Relaxed point defects in ZrAl8C7 (R-3m)

Each is one defect in a periodic cell, named by the atoms that it adds and removes. Nearby atoms may have rearranged, and its site needn't be the most stable one. Unless it was free, the lattice is the bulk crystal's, which may come from another functional.

One Al vacancy (Al55C49Zr7, net moment 1.1 μB), relaxed in r2SCAN:
111
Lattice="-6.6854 -5.7898 0 1.6714 -8.6846 0 -3.3427 -1.9299 19.2746" pbc="T T T"
Zr -3.343 -11.58 0.005
Zr -1.671 -8.682 0.005
Zr -3.342 -5.791 0.006
Zr 0.003 -5.79 0.006
Zr -1.672 -2.894 0.006
Zr -0.002 -0.002 0.006
C -5.016 -10.614 1.377
C -1.671 -10.617 1.377
C -3.34 -7.718 1.377
C 0.002 -7.72 1.377
C -5.015 -4.826 1.376
C -1.671 -4.825 1.377
C -0.001 -1.928 1.375
Al -5.013 -12.545 2.322
Al -3.343 -9.649 2.313
Al -0.001 -9.65 2.322
Al -5.014 -6.756 2.321
Al -1.662 -6.754 2.322
Al -3.347 -3.868 2.322
Al -0.004 -3.851 2.321
C -6.697 -9.633 4.249
C -3.343 -9.65 4.233
C -5.01 -6.757 4.249
C -1.651 -6.753 4.249
C -3.351 -3.878 4.249
C -5.014 -12.54 4.25
C -0.004 -9.652 4.25
Al -5.028 -10.606 4.601
Al -1.672 -10.631 4.601
Al -6.685 -7.704 4.622
Al -3.328 -7.712 4.601
Al 0.014 -7.728 4.623
Al -5.028 -4.833 4.622
Al -1.671 -4.825 4.611
Al -3.343 -9.65 6.392
Al -5.012 -12.528 6.472
Al -0.015 -9.656 6.472
Al -6.697 -9.622 6.455
Al -5.001 -6.764 6.472
Al -1.641 -6.758 6.454
Al -3.361 -3.884 6.454
C -5.022 -10.584 6.71
C -1.694 -10.637 6.71
C -3.312 -7.728 6.71
C -6.687 -7.7 6.785
C 0.018 -7.728 6.785
C -5.03 -4.836 6.785
C -1.671 -4.825 6.755
Al -5.021 -10.56 8.645
Al -1.715 -10.648 8.645
Al -3.292 -7.741 8.645
Al -1.671 -4.825 8.696
Al -6.561 -13.573 8.771
Al -6.693 -7.58 8.771
Al -5.131 -4.901 8.771
C -5.012 -12.388 9.546
C -0.136 -9.726 9.546
C -4.88 -6.835 9.545
C -6.702 -9.62 9.648
C -3.343 -9.65 9.627
C -1.637 -6.755 9.648
C -3.36 -3.889 9.648
Al -6.637 -11.586 10.582
Al -3.388 -11.597 10.576
Al -1.634 -8.716 10.576
Al -5.006 -8.636 10.576
Al -3.373 -5.828 10.582
Al -1.69 -2.85 10.582
C -6.682 -11.578 12.527
C -3.347 -11.579 12.522
C -8.361 -8.682 12.527
C -5.011 -8.681 12.522
C -1.67 -8.689 12.522
C -3.343 -5.794 12.527
C -6.686 -5.79 12.652
Al -5.015 -12.558 12.811
Al -6.686 -9.645 12.819
Al -3.343 -9.65 12.83
Al -1.668 -6.757 12.819
Al -8.345 -6.749 12.811
Al -5.025 -6.748 12.811
Al -3.347 -3.862 12.819
Al -6.685 -11.577 14.662
Al -3.343 -11.581 14.665
Al -8.359 -8.686 14.663
Al -5.015 -8.684 14.665
Al -1.67 -8.684 14.665
Al -3.341 -5.791 14.663
Al -6.685 -5.79 14.781
C -5.015 -12.536 15.044
C -6.686 -9.648 15.025
C -3.343 -9.65 15.025
C -8.364 -6.76 15.044
C -5.006 -6.759 15.044
C -1.669 -6.755 15.025
C -3.344 -3.861 15.026
Al -8.356 -12.546 16.955
Al -5.014 -12.533 16.973
Al -6.685 -9.648 16.955
Al -3.342 -9.649 16.956
Al -8.366 -6.761 16.973
Al -5.004 -6.76 16.973
Al -3.345 -3.86 16.955
C -8.357 -14.475 17.901
C -6.686 -11.578 17.902
C -3.343 -11.578 17.901
C -8.358 -8.686 17.901
C -5.013 -8.685 17.901
C -6.686 -5.79 17.897
C -3.341 -5.79 17.901
Zr -8.357 -10.614 19.272
